Relaxed structures from a DFT study of As on O's site in Ta2O5 (C2/c)

They can include metastable forms and reference structures, such as a clean host or a free molecule. Learned potentials proposed many of the starting structures, and made any amorphous part.

A periodic cell (AsO119Ta48, atomic moments summing to 0.6 μB), relaxed in r2SCAN:
168
Lattice="-12.8228 0 -0.0563 -3.7247 7.3006 -10.7666 -3.7247 -7.3006 -10.7666" pbc="T T T"
O -17.801 -0.326 -20.924
O -7.76 0.535 -20.15
O -10.611 -0.386 -19.586
O -13.096 0.264 -19.036
O -15.918 -0.261 -18.75
O -18.39 0.351 -18.294
O -12.157 -2.114 -18.22
Ta -10.362 -1.279 -17.626
O -8.585 -0.739 -17.639
Ta -16.628 1.228 -17.645
O -14.86 1.958 -17.538
Ta -6.72 -1.08 -17.357
Ta -13.105 1.206 -17.449
O -17.668 -2.058 -16.878
O -11.274 0.339 -16.863
O -17.724 2.776 -16.947
As -7.566 1.593 -16.839
O -7.343 -2.668 -16.291
O -13.779 -0.277 -16.337
O -16.676 0.278 -16.064
O -10.209 2.668 -16.054
O -10.288 -2.18 -16.021
O -12.772 -2.794 -15.506
O -12.767 2.095 -15.505
O -6.322 -0.47 -15.329
Ta -17.381 3.586 -14.986
Ta -10.913 -3.679 -14.91
Ta -17.315 -1.247 -14.923
Ta -10.95 1.199 -14.92
O -15.581 2.934 -14.889
O -9.13 -4.365 -14.828
O -15.528 -1.96 -14.844
Ta -13.77 -1.244 -14.758
Ta -13.802 3.642 -14.778
Ta -7.348 -3.656 -14.749
O -9.209 0.409 -14.699
Ta -7.429 1.037 -14.477
O -11.936 -0.349 -14.18
O -11.94 4.53 -14.202
O -5.49 -2.81 -14.131
O -5.548 2.051 -14.141
O -14.427 -4.585 -13.68
O -14.427 0.292 -13.656
O -14.454 5.138 -13.655
O -8.006 -2.174 -13.595
O -8.054 2.66 -13.622
O -17.321 -5.167 -13.369
O -10.939 2.179 -13.362
O -17.362 4.58 -13.429
O -10.919 -2.699 -13.349
O -17.281 -0.27 -13.35
O -7.006 -4.533 -12.79
O -13.416 -2.073 -12.82
O -13.425 2.813 -12.835
O -7.027 5.186 -12.826
O -6.961 0.263 -12.652
Ta -11.589 3.696 -12.253
Ta -11.579 -6.059 -12.242
O -9.801 -5.359 -12.163
Ta -5.159 -3.658 -12.201
O -16.21 -2.939 -12.163
Ta -11.573 -1.182 -12.235
Ta -5.116 1.225 -12.178
O -16.195 1.978 -12.164
O -9.801 4.382 -12.174
Ta -5.179 6.076 -12.233
Ta -8.028 -6.072 -12.078
Ta -14.427 -3.631 -12.101
O -9.786 -0.51 -12.106
Ta -14.413 1.269 -12.091
Ta -14.451 6.107 -12.08
Ta -8.039 -1.288 -11.975
Ta -8.041 3.665 -12.048
O -12.581 -4.505 -11.515
O -12.59 0.372 -11.51
O -6.191 2.758 -11.489
O -12.608 5.226 -11.512
O -6.17 -2.124 -11.427
O -15.074 -5.167 -11.041
O -15.107 -0.242 -11.009
O -8.699 2.145 -10.951
O -8.717 7.021 -10.973
O -8.71 -2.772 -10.924
O -15.12 4.632 -10.944
O -11.575 -7.022 -10.675
O -11.565 -2.152 -10.672
O -11.576 2.736 -10.683
O -5.191 5.12 -10.656
O -5.172 -4.639 -10.64
O -5.14 0.271 -10.599
O -14.075 -2.755 -10.162
O -7.688 -5.245 -10.11
O -7.681 -0.387 -10.071
O -14.096 2.134 -10.133
O -7.708 4.505 -10.142
Ta -12.245 -3.646 -9.56
Ta -12.261 1.255 -9.55
Ta -12.261 6.081 -9.556
Ta -5.846 -6.145 -9.536
O -10.476 -4.388 -9.455
Ta -5.816 -1.244 -9.505
O -10.49 0.509 -9.466
Ta -5.854 3.598 -9.546
O -10.494 5.349 -9.497
Ta -15.077 -6.055 -9.425
O -4.025 -1.919 -9.411
Ta -15.074 -1.183 -9.439
Ta -8.707 1.179 -9.376
O -4.062 2.949 -9.413
Ta -8.725 6.059 -9.407
Ta -8.701 -3.723 -9.334
Ta -15.127 3.699 -9.348
O -13.219 -5.21 -8.839
O -6.849 -2.8 -8.779
O -13.246 -0.311 -8.838
O -6.862 2.042 -8.811
O -13.264 4.546 -8.8
O -15.647 -4.41 -8.476
O -9.359 -2.18 -8.257
O -2.941 0.312 -8.256
O -9.373 2.678 -8.256
O -2.924 5.191 -8.164
O -5.893 -5.16 -7.978
O -12.243 -2.677 -7.993
O -12.262 2.195 -7.973
O -5.962 4.496 -7.966
O -5.837 -0.286 -7.933
O -14.703 -1.97 -7.498
O -8.356 -4.529 -7.408
O -8.348 0.337 -7.425
O -14.769 2.802 -7.434
Ta -12.888 -1.165 -6.863
Ta -6.528 -3.629 -6.849
Ta -2.924 -3.485 -6.808
O -4.741 -2.913 -6.796
O -11.116 -0.46 -6.781
Ta -6.515 1.24 -6.845
Ta -12.949 3.702 -6.844
O -11.159 4.374 -6.766
Ta -9.36 -1.2 -6.695
Ta -2.958 1.245 -6.668
O -4.738 1.941 -6.748
Ta -9.405 3.628 -6.677
O -7.529 -2.103 -6.105
O -13.931 0.366 -6.142
O -7.543 2.768 -6.102
O -10.053 -2.696 -5.58
O -3.62 -0.283 -5.571
O -10.062 2.132 -5.577
O -12.962 -2.177 -5.328
O -6.521 0.268 -5.277
O -12.937 2.713 -5.284
O -2.662 -2.82 -4.785
O -9.023 -0.355 -4.743
O -2.62 2.084 -4.712
Ta -7.19 -1.228 -4.154
Ta -13.603 1.196 -4.187
O -5.413 -1.949 -4.088
O -11.828 0.478 -4.094
Ta -3.638 -1.245 -3.999
Ta -10.053 1.181 -3.994
O -1.802 -0.363 -3.414
O -8.208 2.072 -3.425
O -4.305 0.26 -2.882
O -7.184 -0.274 -2.584
O -9.701 0.347 -2.06
O -12.511 -0.505 -1.415
O -2.47 0.319 -0.72

A periodic cell (AsO119Ta48, charge +2, atomic moments summing to 0.7 μB), relaxed in r2SCAN:
168
Lattice="-12.8228 0 -0.0563 -3.7247 7.3006 -10.7666 -3.7247 -7.3006 -10.7666" pbc="T T T"
O -17.832 -0.331 -20.901
O -7.786 0.494 -20.179
O -10.593 -0.354 -19.547
O -13.096 0.278 -19.007
O -16.031 -0.254 -18.724
O -12.08 -2.077 -18.176
O -18.552 0.377 -18.198
Ta -10.254 -1.216 -17.6
Ta -16.68 1.237 -17.632
O -8.471 -0.506 -17.507
O -14.897 1.935 -17.511
Ta -6.684 -1.231 -17.432
Ta -13.115 1.211 -17.433
O -17.667 -2.057 -16.878
O -11.24 0.372 -16.856
O -17.859 2.752 -16.918
As -8.027 2.041 -16.445
O -7.356 -2.698 -16.288
O -13.741 -0.249 -16.295
O -9.779 2.573 -16.137
O -10.248 -2.158 -16.02
O -16.693 0.299 -16.041
O -12.746 -2.767 -15.48
O -12.648 2.16 -15.526
O -6.374 -0.368 -15.436
Ta -17.421 3.579 -14.964
Ta -10.899 -3.662 -14.897
Ta -17.307 -1.227 -14.93
Ta -10.979 1.169 -14.904
O -15.59 2.951 -14.897
O -9.117 -4.334 -14.775
O -15.541 -1.937 -14.838
Ta -13.822 3.669 -14.759
Ta -7.336 -3.643 -14.703
Ta -13.769 -1.254 -14.729
O -9.222 0.323 -14.66
Ta -7.446 0.79 -14.325
O -11.91 -0.324 -14.15
O -11.934 4.553 -14.178
O -5.497 -2.766 -14.133
O -5.572 2.033 -14.111
O -14.41 0.304 -13.673
O -14.446 5.15 -13.654
O -14.427 -4.579 -13.644
O -7.959 -2.073 -13.581
O -8.049 2.558 -13.547
O -17.322 -5.135 -13.362
O -17.347 -0.249 -13.361
O -10.897 2.217 -13.406
O -17.371 4.575 -13.42
O -10.905 -2.677 -13.331
O -7.014 -4.499 -12.766
O -13.414 -2.061 -12.806
O -13.397 2.811 -12.85
O -7.017 5.192 -12.822
O -6.988 0.315 -12.504
Ta -11.563 3.722 -12.254
Ta -11.583 -6.046 -12.212
Ta -5.149 -3.641 -12.185
O -16.209 -2.912 -12.156
Ta -11.55 -1.201 -12.189
Ta -5.084 1.292 -12.17
O -16.157 1.994 -12.169
O -9.781 4.384 -12.156
Ta -5.184 6.091 -12.225
O -9.807 -5.348 -12.12
Ta -14.435 -3.623 -12.069
Ta -14.371 1.266 -12.102
Ta -8.017 3.643 -12.062
Ta -14.451 6.12 -12.068
Ta -8.033 -6.058 -12.049
O -9.777 -0.514 -12.039
Ta -8.047 -1.333 -11.875
O -12.599 -4.499 -11.478
O -12.57 0.367 -11.505
O -6.154 2.791 -11.459
O -12.591 5.237 -11.487
O -6.165 -2.105 -11.393
O -15.105 -5.133 -10.972
O -15.099 -0.236 -11.036
O -15.095 4.607 -10.967
O -8.735 -2.813 -10.899
O -8.668 2.166 -10.901
O -8.699 7.035 -10.934
O -11.56 2.721 -10.7
O -11.595 -7.007 -10.637
O -5.162 -4.619 -10.632
O -11.561 -2.165 -10.627
O -5.093 0.305 -10.588
O -5.176 5.143 -10.646
O -7.691 -5.228 -10.081
O -14.082 -2.742 -10.126
O -14.066 2.105 -10.144
O -7.68 4.518 -10.103
O -7.661 -0.388 -10.023
Ta -12.204 1.243 -9.55
Ta -5.845 -6.125 -9.534
Ta -12.291 -3.644 -9.526
Ta -5.759 -1.171 -9.515
Ta -5.83 3.64 -9.514
Ta -12.252 6.077 -9.544
Ta -15.118 -6.095 -9.4
O -10.513 -4.412 -9.405
O -3.991 -1.904 -9.402
Ta -15.055 -1.129 -9.44
O -10.449 0.505 -9.434
O -4.053 2.939 -9.435
Ta -15.092 3.626 -9.404
O -10.483 5.376 -9.441
Ta -8.69 6.055 -9.376
Ta -8.757 -3.76 -9.284
Ta -8.673 1.205 -9.335
O -13.289 -5.198 -8.791
O -6.823 -2.779 -8.766
O -13.224 -0.301 -8.833
O -6.838 2.091 -8.766
O -13.272 4.54 -8.807
O -2.94 -4.492 -8.311
O -2.93 0.352 -8.258
O -9.333 -2.183 -8.23
O -9.353 2.704 -8.227
O -2.963 5.139 -8.236
O -5.843 -5.12 -7.987
O -12.265 -2.679 -7.962
O -12.23 2.204 -7.977
O -5.815 -0.254 -7.922
O -5.836 4.6 -7.941
O -14.713 -1.923 -7.489
O -8.325 -4.523 -7.388
O -8.325 0.346 -7.389
O -14.751 2.811 -7.44
Ta -6.507 -3.517 -6.974
O -4.756 -2.775 -6.86
Ta -12.913 3.686 -6.856
Ta -2.927 -3.42 -6.828
Ta -12.885 -1.151 -6.835
O -11.107 -0.452 -6.761
Ta -6.495 1.256 -6.812
O -11.139 4.399 -6.754
Ta -9.356 -1.182 -6.668
Ta -2.949 1.265 -6.653
O -4.723 1.967 -6.721
Ta -9.371 3.675 -6.663
O -7.516 -2.138 -6.06
O -13.921 0.385 -6.124
O -7.519 2.792 -6.073
O -10.049 -2.686 -5.568
O -3.607 -0.261 -5.557
O -10.033 2.175 -5.551
O -12.983 -2.191 -5.329
O -12.925 2.729 -5.282
O -6.506 0.275 -5.25
O -2.676 -2.802 -4.764
O -9.013 -0.34 -4.729
O -2.614 2.117 -4.691
Ta -13.593 1.214 -4.175
O -5.406 -1.942 -4.07
Ta -7.18 -1.208 -4.118
O -11.816 0.505 -4.087
Ta -3.641 -1.214 -3.978
Ta -10.039 1.208 -3.982
O -1.794 -0.343 -3.4
O -8.194 2.096 -3.395
O -4.308 0.281 -2.857
O -7.175 -0.26 -2.544
O -9.696 0.356 -2.04
O -12.504 -0.504 -1.421
O -2.469 0.339 -0.712

A periodic cell (AsO119Ta48, charge +5), relaxed in r2SCAN:
168
Lattice="-12.8228 0 -0.0563 -3.7247 7.3006 -10.7666 -3.7247 -7.3006 -10.7666" pbc="T T T"
O -17.808 -0.344 -20.9
O -7.767 0.464 -20.161
O -10.554 -0.339 -19.516
O -13.097 0.308 -19.031
O -15.981 -0.263 -18.747
O -12.043 -2.066 -18.153
O -18.489 0.33 -18.248
Ta -16.607 1.218 -17.659
Ta -10.206 -1.178 -17.581
Ta -6.568 -1.215 -17.507
O -14.874 1.965 -17.52
Ta -13.097 1.219 -17.422
O -8.389 -0.512 -17.293
O -17.709 -2.135 -16.89
O -11.258 0.355 -16.872
O -17.784 2.747 -16.866
O -13.762 -0.279 -16.347
O -16.613 0.233 -16.096
O -7.439 -2.443 -15.956
O -10.177 -2.118 -15.972
O -10.184 2.708 -16.001
O -6.234 -0.274 -15.563
O -12.719 -2.767 -15.501
O -12.748 2.106 -15.503
Ta -17.247 -1.26 -14.969
As -7.149 2.501 -14.969
Ta -17.15 3.723 -14.973
Ta -10.905 -3.672 -14.915
O -9.271 0.42 -14.864
Ta -10.991 1.272 -14.903
O -15.478 2.916 -14.857
O -9.121 -4.41 -14.84
O -15.508 -1.973 -14.831
Ta -13.705 3.719 -14.754
Ta -13.738 -1.217 -14.75
Ta -7.865 -0.768 -14.74
Ta -7.326 -3.873 -14.635
O -11.942 -0.327 -14.165
O -11.902 4.54 -14.178
O -5.561 -2.726 -14.109
O -5.561 2.241 -14.146
O -14.427 -4.596 -13.659
O -14.444 0.308 -13.694
O -14.442 5.172 -13.668
O -8.1 2.833 -13.6
O -8.192 -2.235 -13.536
O -17.348 -5.113 -13.406
O -17.358 -0.219 -13.447
O -17.262 4.653 -13.409
O -10.918 -2.696 -13.35
O -10.906 2.188 -13.313
O -7.183 0.033 -13.061
O -7.03 -4.513 -12.772
O -13.422 -2.075 -12.82
O -13.411 2.817 -12.818
O -6.991 5.228 -12.787
Ta -11.586 -6.076 -12.214
Ta -5.128 -3.617 -12.191
O -16.202 -2.903 -12.16
Ta -11.595 -1.208 -12.231
Ta -5.173 1.235 -12.248
O -16.265 1.942 -12.195
Ta -11.555 3.709 -12.228
Ta -5.152 6.123 -12.192
O -9.802 -5.353 -12.103
Ta -14.422 -3.637 -12.092
O -9.811 -0.52 -12.08
Ta -14.434 1.281 -12.136
O -9.788 4.419 -12.088
Ta -14.439 6.116 -12.071
Ta -8.063 -6.073 -11.939
Ta -8.02 3.743 -11.901
Ta -8.092 -1.263 -11.739
O -12.599 -4.516 -11.48
O -12.612 0.366 -11.516
O -6.213 2.752 -11.475
O -12.587 5.233 -11.486
O -6.213 -2.126 -11.415
O -15.134 -0.252 -11.074
O -15.12 -5.127 -10.979
O -15.094 4.593 -10.976
O -8.753 -2.827 -10.903
O -8.697 2.171 -10.93
O -8.691 7.001 -10.922
O -11.588 -2.164 -10.65
O -5.236 0.231 -10.713
O -11.565 2.741 -10.651
O -5.157 5.111 -10.651
O -11.573 -7.032 -10.641
O -5.151 -4.612 -10.635
O -14.086 2.071 -10.165
O -7.671 -5.233 -10.085
O -14.086 -2.764 -10.143
O -7.702 -0.342 -10.07
O -7.661 4.54 -10.08
Ta -12.246 -3.661 -9.55
Ta -12.211 1.222 -9.613
Ta -12.229 6.048 -9.554
Ta -5.797 -6.102 -9.511
Ta -5.78 -1.258 -9.486
Ta -15.079 -1.181 -9.513
O -10.456 0.503 -9.452
Ta -5.78 3.635 -9.496
Ta -15.094 -6.113 -9.435
O -10.479 -4.392 -9.39
O -4.02 -1.949 -9.411
O -4.04 2.888 -9.441
Ta -15.083 3.595 -9.428
O -10.454 5.361 -9.414
Ta -8.713 1.288 -9.299
Ta -8.692 6.094 -9.294
Ta -8.71 -3.729 -9.248
O -13.285 -5.197 -8.793
O -6.819 -2.778 -8.752
O -13.246 -0.339 -8.837
O -6.841 2.111 -8.775
O -13.277 4.52 -8.808
O -9.331 -2.147 -8.256
O -2.944 0.286 -8.304
O -2.966 -4.617 -8.207
O -9.375 2.758 -8.247
O -3.003 5.079 -8.236
O -12.255 -2.681 -7.974
O -5.805 -0.245 -7.954
O -12.242 2.141 -7.995
O -5.817 -5.144 -7.931
O -5.796 4.627 -7.935
O -14.746 -1.999 -7.538
O -14.756 2.757 -7.461
O -8.325 -4.523 -7.386
O -8.319 0.376 -7.418
Ta -12.813 -1.092 -6.955
Ta -12.902 3.608 -6.895
Ta -6.442 -3.638 -6.82
Ta -2.782 -3.48 -6.81
O -11.077 -0.452 -6.754
Ta -6.47 1.271 -6.832
O -11.151 4.381 -6.761
O -4.64 -3.037 -6.662
Ta -9.278 -1.19 -6.676
Ta -2.928 1.182 -6.708
O -4.686 1.943 -6.73
Ta -9.374 3.702 -6.636
O -13.893 0.371 -6.156
O -7.488 -2.081 -6.099
O -7.502 2.809 -6.096
O -10.022 -2.681 -5.585
O -3.539 -0.333 -5.551
O -10.014 2.173 -5.565
O -13.032 -2.131 -5.37
O -6.479 0.289 -5.265
O -12.918 2.697 -5.291
O -8.987 -0.338 -4.733
O -2.613 2.075 -4.748
O -2.785 -3.028 -4.64
Ta -13.528 1.179 -4.187
Ta -7.147 -1.19 -4.149
O -11.784 0.471 -4.074
O -5.387 -1.929 -4.041
Ta -10.005 1.206 -3.993
Ta -3.667 -1.119 -3.877
O -1.774 -0.351 -3.4
O -8.187 2.093 -3.404
O -4.314 0.34 -2.854
O -7.161 -0.257 -2.564
O -9.679 0.352 -2.041
O -12.478 -0.464 -1.381
O -2.452 0.345 -0.689

A periodic cell (AsO119Ta48, charge +4, atomic moments summing to 0.7 μB), relaxed in r2SCAN:
168
Lattice="-12.8228 0 -0.0563 -3.7247 7.3006 -10.7666 -3.7247 -7.3006 -10.7666" pbc="T T T"
O -17.812 -0.323 -20.893
O -7.77 0.476 -20.148
O -10.556 -0.338 -19.528
O -13.095 0.292 -19.04
O -15.971 -0.251 -18.751
O -12.043 -2.069 -18.172
O -18.469 0.319 -18.235
Ta -10.196 -1.167 -17.596
Ta -16.598 1.231 -17.639
Ta -6.565 -1.218 -17.499
O -14.863 1.971 -17.526
Ta -13.096 1.2 -17.438
O -8.382 -0.483 -17.29
O -17.701 -2.15 -16.9
O -11.265 0.349 -16.879
O -17.745 2.745 -16.85
O -13.765 -0.285 -16.346
O -16.557 0.213 -16.1
O -10.208 -2.154 -16.027
O -10.165 2.673 -16
O -7.446 -2.382 -15.93
O -6.153 -0.295 -15.59
O -12.721 -2.77 -15.503
O -12.768 2.105 -15.502
Ta -17.22 -1.271 -14.974
As -7.202 2.123 -14.992
Ta -17.215 3.759 -14.972
Ta -10.901 -3.668 -14.923
Ta -11.026 1.276 -14.903
O -15.514 2.937 -14.861
O -9.109 -4.381 -14.834
O -15.492 -2.012 -14.833
O -9.384 0.286 -14.825
Ta -13.752 3.714 -14.752
Ta -13.738 -1.223 -14.749
Ta -7.809 -0.671 -14.706
Ta -7.316 -3.831 -14.63
O -11.976 -0.328 -14.154
O -5.582 2.215 -14.182
O -11.905 4.538 -14.18
O -5.548 -2.717 -14.104
O -14.47 0.288 -13.684
O -8.079 2.853 -13.69
O -14.437 5.18 -13.654
O -14.429 -4.6 -13.648
O -8.16 -2.17 -13.529
O -17.328 -0.233 -13.45
O -17.343 -5.095 -13.407
O -10.905 -2.679 -13.365
O -17.265 4.653 -13.383
O -10.912 2.179 -13.311
O -7.123 0.066 -12.984
O -7.03 -4.487 -12.773
O -13.418 -2.083 -12.813
O -13.424 2.807 -12.825
O -6.984 5.236 -12.788
Ta -5.189 1.212 -12.256
Ta -11.575 -6.065 -12.218
Ta -5.124 -3.61 -12.184
O -16.199 -2.894 -12.152
Ta -11.598 -1.206 -12.232
O -16.274 1.931 -12.203
Ta -11.565 3.717 -12.236
Ta -5.157 6.136 -12.196
O -9.797 -5.347 -12.116
Ta -14.421 -3.639 -12.084
O -9.813 -0.511 -12.059
Ta -14.453 1.273 -12.133
O -9.787 4.399 -12.114
Ta -14.442 6.138 -12.062
Ta -8.052 -6.088 -11.981
Ta -8.008 3.719 -11.99
Ta -8.104 -1.265 -11.718
O -12.6 -4.514 -11.479
O -12.615 0.362 -11.518
O -6.209 2.75 -11.5
O -12.589 5.24 -11.489
O -6.212 -2.126 -11.4
O -15.128 -0.255 -11.042
O -8.684 2.165 -10.953
O -15.096 4.61 -10.974
O -15.129 -5.107 -10.948
O -8.754 -2.827 -10.893
O -8.691 7.011 -10.927
O -11.587 -2.167 -10.657
O -5.229 0.227 -10.709
O -11.577 2.739 -10.664
O -5.16 5.128 -10.652
O -11.569 -7.024 -10.648
O -5.144 -4.606 -10.631
O -14.093 2.076 -10.17
O -7.668 -5.227 -10.077
O -14.082 -2.765 -10.131
O -7.697 -0.341 -10.054
O -7.666 4.53 -10.12
Ta -12.216 1.216 -9.62
Ta -12.237 6.066 -9.554
Ta -5.806 -6.094 -9.51
Ta -12.248 -3.657 -9.54
Ta -5.775 -1.265 -9.48
Ta -15.072 -1.19 -9.48
O -10.456 0.512 -9.463
O -4.048 2.903 -9.459
Ta -5.797 3.645 -9.518
Ta -15.103 -6.083 -9.396
O -10.478 -4.395 -9.392
O -4.019 -1.953 -9.399
Ta -15.088 3.601 -9.435
O -10.459 5.365 -9.435
Ta -8.711 1.301 -9.317
Ta -8.69 6.069 -9.324
Ta -8.706 -3.749 -9.242
O -13.277 -5.19 -8.784
O -13.25 -0.335 -8.836
O -6.844 2.116 -8.785
O -13.277 4.528 -8.817
O -6.816 -2.781 -8.74
O -2.948 0.286 -8.288
O -9.377 2.762 -8.256
O -9.325 -2.155 -8.249
O -3.005 5.077 -8.23
O -2.955 -4.637 -8.118
O -12.249 -2.667 -7.978
O -5.8 -0.242 -7.952
O -12.24 2.142 -8.006
O -5.796 4.639 -7.959
O -5.817 -5.138 -7.927
O -14.743 -2.018 -7.496
O -14.751 2.77 -7.474
O -8.328 -4.53 -7.378
O -8.319 0.377 -7.424
Ta -12.818 -1.094 -6.929
Ta -12.891 3.611 -6.908
Ta -6.444 -3.639 -6.808
O -11.073 -0.436 -6.774
Ta -6.477 1.266 -6.836
O -4.699 1.976 -6.75
O -11.143 4.388 -6.776
Ta -2.801 -3.478 -6.701
Ta -9.287 -1.186 -6.68
Ta -2.943 1.216 -6.71
O -4.659 -3.01 -6.638
Ta -9.367 3.706 -6.644
O -7.487 -2.089 -6.09
O -13.907 0.372 -6.145
O -7.511 2.801 -6.101
O -10.021 -2.671 -5.578
O -3.59 -0.257 -5.554
O -10.019 2.18 -5.566
O -12.91 -2.12 -5.354
O -6.487 0.292 -5.269
O -12.907 2.7 -5.304
O -2.609 2.123 -4.756
O -2.602 -2.763 -4.707
O -8.987 -0.331 -4.735
Ta -13.529 1.194 -4.188
O -5.377 -1.909 -4.052
Ta -7.148 -1.198 -4.146
O -11.785 0.484 -4.075
Ta -10.002 1.209 -3.997
Ta -3.621 -1.167 -3.946
O -1.765 -0.318 -3.391
O -8.187 2.1 -3.408
O -4.275 0.321 -2.844
O -7.161 -0.253 -2.567
O -9.676 0.361 -2.043
O -12.482 -0.448 -1.383
O -2.449 0.362 -0.684

A periodic cell (AsO119Ta48, charge +5), relaxed in r2SCAN:
168
Lattice="-12.8228 0 -0.0563 -3.7247 7.3006 -10.7666 -3.7247 -7.3006 -10.7666" pbc="T T T"
O -17.837 -0.336 -20.887
O -7.805 0.475 -20.191
O -10.601 -0.36 -19.567
O -13.098 0.261 -19.009
O -16.018 -0.282 -18.709
O -12.091 -2.11 -18.177
O -18.544 0.342 -18.185
Ta -10.381 -1.322 -17.608
Ta -16.647 1.196 -17.628
O -8.551 -0.262 -17.464
O -14.882 1.926 -17.504
Ta -6.625 -1.269 -17.397
Ta -13.11 1.177 -17.419
As -8.558 1.526 -17.109
O -17.717 -2.059 -16.873
O -11.277 0.284 -16.861
O -17.831 2.719 -16.857
O -7.448 -2.636 -16.271
O -13.767 -0.271 -16.3
O -9.98 2.412 -16.289
O -10.248 -2.178 -16.005
O -16.678 0.275 -16.03
O -12.76 -2.789 -15.487
O -6.379 -0.266 -15.456
O -12.624 2.13 -15.514
Ta -17.309 3.617 -14.979
Ta -10.928 -3.704 -14.887
Ta -17.327 -1.213 -14.897
O -9.052 0.561 -14.897
Ta -10.96 1.155 -14.879
O -15.535 2.935 -14.886
O -9.139 -4.37 -14.793
O -15.57 -1.935 -14.822
Ta -13.756 3.674 -14.754
Ta -7.375 -3.657 -14.712
Ta -13.788 -1.275 -14.735
Ta -7.286 1.03 -14.309
O -11.895 -0.359 -14.16
O -11.913 4.545 -14.168
O -5.533 -2.75 -14.132
O -5.534 2.063 -14.108
O -14.394 0.298 -13.675
O -8.011 2.727 -13.667
O -14.453 -4.599 -13.628
O -8.025 -2.154 -13.567
O -14.433 5.135 -13.646
O -17.35 -5.14 -13.35
O -10.859 2.199 -13.39
O -17.319 4.566 -13.401
O -10.926 -2.722 -13.32
O -17.358 -0.224 -13.334
O -7.031 -4.515 -12.768
O -13.432 -2.074 -12.804
O -13.364 2.796 -12.841
O -7.005 5.206 -12.802
O -7.047 0.312 -12.631
Ta -11.618 -6.043 -12.181
Ta -5.174 -3.643 -12.184
O -16.238 -2.914 -12.152
Ta -11.568 -1.24 -12.199
Ta -11.558 3.709 -12.231
Ta -5.155 6.053 -12.245
Ta -8.082 -6.044 -12.07
O -9.833 -5.33 -12.118
Ta -14.464 -3.626 -12.063
O -9.803 -0.508 -12.109
Ta -14.334 1.246 -12.104
Ta -5.012 1.318 -12.133
O -16.119 2.026 -12.147
O -9.775 4.39 -12.136
Ta -14.456 6.1 -12.059
Ta -8.019 3.672 -12.045
Ta -8.101 -1.361 -11.903
O -12.631 -4.502 -11.459
O -12.583 0.346 -11.49
O -6.148 2.781 -11.467
O -12.588 5.221 -11.474
O -6.196 -2.097 -11.414
O -15.132 -0.241 -11.045
O -8.656 2.147 -10.952
O -15.101 4.601 -10.951
O -8.71 7.034 -10.959
O -15.134 -5.109 -10.923
O -8.762 -2.812 -10.883
O -11.557 2.702 -10.682
O -11.61 -7.005 -10.612
O -5.194 -4.599 -10.595
O -11.566 -2.174 -10.617
O -5.109 0.31 -10.583
O -5.175 5.135 -10.648
O -7.686 -5.246 -10.062
O -14.1 -2.744 -10.116
O -7.676 -0.388 -10.059
O -14.066 2.094 -10.13
O -7.681 4.52 -10.11
Ta -5.85 -6.205 -9.66
Ta -12.311 -3.644 -9.518
Ta -5.791 -1.178 -9.536
Ta -15.107 -1.142 -9.461
Ta -12.211 1.223 -9.549
Ta -5.823 3.638 -9.512
Ta -12.259 6.061 -9.543
Ta -15.111 -6.104 -9.378
O -10.532 -4.422 -9.396
O -4.035 -1.924 -9.402
O -10.451 0.494 -9.443
Ta -8.678 1.21 -9.362
O -4.062 2.928 -9.438
Ta -15.094 3.611 -9.396
O -10.491 5.361 -9.449
Ta -8.712 6.068 -9.403
Ta -8.782 -3.786 -9.283
O -13.307 -5.202 -8.767
O -6.774 -2.857 -8.765
O -13.253 -0.328 -8.809
O -6.845 2.099 -8.769
O -13.293 4.531 -8.79
O -2.944 0.32 -8.252
O -9.293 -2.208 -8.198
O -9.369 2.695 -8.245
O -2.989 5.138 -8.207
O -2.979 -4.617 -8.139
O -12.239 2.173 -7.962
O -12.285 -2.681 -7.949
O -5.855 -0.305 -7.914
O -5.765 4.632 -7.936
O -5.679 -5.294 -7.844
O -14.772 -1.994 -7.497
O -8.283 -4.553 -7.399
O -8.342 0.342 -7.403
O -14.769 2.796 -7.434
Ta -6.586 -3.46 -6.945
Ta -12.883 -1.121 -6.872
Ta -12.923 3.644 -6.863
O -11.125 -0.439 -6.764
Ta -6.511 1.238 -6.815
Ta -2.83 -3.445 -6.707
O -4.73 -3.053 -6.686
Ta -9.375 -1.163 -6.662
O -4.74 1.944 -6.734
O -11.161 4.383 -6.748
Ta -2.969 1.243 -6.65
Ta -9.418 3.603 -6.643
O -13.937 0.368 -6.127
O -7.54 2.775 -6.078
O -7.497 -2.1 -6.036
O -10.021 -2.689 -5.568
O -3.608 -0.297 -5.555
O -10.064 2.136 -5.548
O -13.005 -2.186 -5.343
O -12.948 2.722 -5.273
O -6.521 0.284 -5.234
O -2.699 -2.877 -4.73
O -9.026 -0.352 -4.721
O -2.634 2.113 -4.701
Ta -13.619 1.21 -4.165
O -5.421 -1.937 -4.05
Ta -7.179 -1.171 -4.073
O -11.844 0.49 -4.079
Ta -3.654 -1.23 -3.963
Ta -10.072 1.182 -3.952
O -1.802 -0.362 -3.397
O -8.221 2.075 -3.386
O -4.319 0.276 -2.862
O -7.173 -0.255 -2.496
O -9.703 0.346 -2.029
O -12.497 -0.499 -1.417
O -2.455 0.333 -0.7
